Relaxed structures: R-3m RbErO2(10-11) on C2/m MgMoO4(110)

2 cells of RbErO2(10-11) on 1 of MgMoO4(110), with [01-1-1] along [1-10]; the film is strained by +4.3% and +0.9% in the plane and −1.4% along its normal. The learned potential PET-MAD placed the film on the substrate, for up to three pairs of terminations. DFT then relaxed up to 6 Å on each side of the interface, with the rest of the substrate held and the rest of the film rigid, and the same atoms of each slab alone.

The interface (14 Er, 12 Mg, 12 Mo, 76 O and 14 Rb atoms), relaxed in r2SCAN+rVV10:
128
Lattice="6.8867 0 0 1.5586 6.8432 0 0 0 56" pbc="T T F"
O 5.512 4.83 7.501
O 5.163 0.81 7.732
O 7.186 2.544 7.756
O 3.134 3.111 7.932
O 1.417 5.367 7.937
O 2.33 0.213 7.994
Mg 5.141 2.883 7.961
Mg 0.319 0.488 8.129
Mo 5.491 6.407 8.282
Mo 1.557 3.679 8.433
O 5.002 3.067 9.931
O 5.786 6.157 9.99
O 0.619 0.652 10.087
O 1.351 3.63 10.166
Mo 4.761 2.995 11.649
Mo 0.877 0.252 11.757
Mg 6.024 6.198 12.025
O 3.998 6.378 12.001
O 4.911 1.319 12.133
O 3.184 3.532 12.112
O 8.083 5.842 12.117
Mg 1.202 3.787 12.199
O 5.986 4.106 12.454
O 0.892 1.812 12.655
O 6.204 6.262 14.13
O 1.111 3.969 14.331
Mg 5.895 4.287 14.586
Mg 1.079 1.882 14.739
O 5.904 2.239 14.696
O 2.18 6.76 14.73
O 3.107 1.673 14.818
O 3.903 4.514 14.793
Mo 4.679 0.965 15.061
Mo 2.308 5.067 15.201
O 5.858 4.522 16.587
O 4.937 0.556 16.733
O 1.327 2.078 16.755
O 1.966 4.955 16.901
Mo 5.516 4.41 18.287
Mo 1.586 1.669 18.427
Mg 5.186 0.752 18.749
O 3.158 0.961 18.67
O 3.92 4.963 18.696
O 0.361 0.395 18.792
O 5.643 2.718 18.759
Mg 1.929 5.19 18.902
O 6.713 5.509 19.157
O 1.619 3.215 19.358
O 5.373 0.822 20.833
O 1.838 5.372 21.034
Mg 6.621 5.678 21.23
O 1.351 1.304 21.366
O 6.603 3.62 21.415
O 3.772 3.106 21.495
Mg 1.765 3.259 21.59
O 4.642 5.925 21.562
Mo 5.335 2.378 21.713
Mo 3.033 6.485 21.916
O 6.868 5.874 23.169
O 5.535 1.914 23.372
O 2.735 6.495 23.623
O 2.023 3.055 23.781
Mo 6.492 5.793 24.854
Mg 5.997 2.102 25.23
O 4.87 6.329 25.204
O 6.542 4.092 25.405
Mo 2.35 3.044 25.525
O 4.027 2.464 25.637
Mg 2.897 6.669 25.723
O 5.978 0.079 25.787
O 2.314 4.792 25.826
O 0.977 1.803 25.958
Rb 4.793 4.436 27.34
O 2.374 3.107 27.729
O 3.153 6.541 27.756
Er 0.879 1.643 28.432
Er 1.605 5.116 28.44
O 6.077 0.247 29.21
O 6.827 3.686 29.166
Rb 4.272 2.433 29.703
Rb 5.039 6.131 29.873
O 1.595 1.503 30.501
O 2.364 4.916 30.456
Er 6.848 0.079 31.289
Er 7.613 3.497 31.276
O 6.002 2.073 32.064
O 6.789 5.498 32.07
Rb 3.364 1.005 32.727
Rb 4.143 4.427 32.727
O 1.549 3.277 33.388
O 2.329 6.699 33.388
Er 6.78 1.917 34.172
Er 7.559 5.338 34.172
O 5.122 0.56 34.956
O 5.901 3.981 34.956
Rb 3.308 2.833 35.616
Rb 4.088 6.255 35.616
O 0.715 1.684 36.278
O 1.494 5.106 36.278
Er 5.945 0.323 37.061
Er 6.724 3.745 37.061
O 5.066 2.388 37.845
O 5.846 5.809 37.845
Rb 2.474 1.239 38.506
Rb 3.253 4.661 38.506
O 6.766 0.09 39.167
O 7.546 3.512 39.167
Er 5.889 2.151 39.951
Er 6.669 5.573 39.951
O 4.231 0.794 40.735
O 5.011 4.216 40.735
Rb 2.418 3.067 41.395
Rb 3.197 6.489 41.395
O 6.674 1.994 42.081
O 7.454 5.412 42.086
Er 5.055 0.576 42.877
Er 5.83 3.979 42.871
O 4.128 2.577 43.695
O 4.936 5.998 43.652
Rb 2.25 4.944 44.591
Rb 1.453 1.557 44.677
O 5.819 0.402 45.008
O 6.564 3.788 45.001
Er 5.682 5.822 45.68
Er 4.804 2.434 45.765
O 3.446 0.868 46.623
O 4.209 4.421 46.589
Rb 3.385 6.351 48.282

The strained slab of R-3m RbErO2(10-11) alone (14 Er, 28 O and 14 Rb atoms), relaxed in r2SCAN+rVV10:
56
Lattice="6.8867 0 0 1.5586 6.8432 0 0 0 35.84" pbc="T T F"
Rb 4.099 4.505 7.022
O 2.35 3.185 8.512
O 3.119 6.467 8.53
Er 0.99 1.615 9.33
Er 1.654 5.072 9.413
O 6.866 3.641 10.037
O 6.124 0.262 10.054
Rb 4.356 2.475 10.406
Rb 5.106 5.947 10.474
O 1.642 1.476 11.353
O 2.39 4.9 11.394
Er 6.852 0.07 12.165
Er 7.624 3.474 12.161
O 6.028 2.055 12.927
O 6.804 5.478 12.921
Rb 3.379 0.985 13.587
Rb 4.159 4.406 13.587
O 1.565 3.257 14.248
O 2.344 6.679 14.248
Er 6.795 1.897 15.032
Er 7.574 5.318 15.032
O 5.137 0.54 15.816
O 5.917 3.961 15.816
Rb 3.324 2.813 16.477
Rb 4.103 6.234 16.477
O 0.73 1.664 17.138
O 1.509 5.085 17.138
Er 5.96 0.303 17.921
Er 6.74 3.725 17.921
O 5.082 2.368 18.705
O 5.861 5.789 18.705
Rb 2.489 1.219 19.366
Rb 3.268 4.641 19.366
O 6.782 0.07 20.027
O 7.561 3.492 20.027
Er 5.905 2.131 20.811
Er 6.684 5.553 20.811
O 4.247 0.774 21.595
O 5.026 4.196 21.595
Rb 2.433 3.047 22.256
Rb 3.213 6.469 22.256
O 6.689 1.974 22.941
O 7.469 5.392 22.946
Er 5.07 0.556 23.737
Er 5.845 3.959 23.731
O 4.951 5.978 24.512
O 4.143 2.557 24.555
Rb 1.468 1.537 25.537
Rb 2.265 4.924 25.451
O 5.835 0.382 25.868
O 6.579 3.768 25.861
Er 5.697 5.802 26.54
Er 4.82 2.414 26.625
O 4.224 4.4 27.449
O 3.461 0.848 27.483
Rb 3.4 6.331 29.142
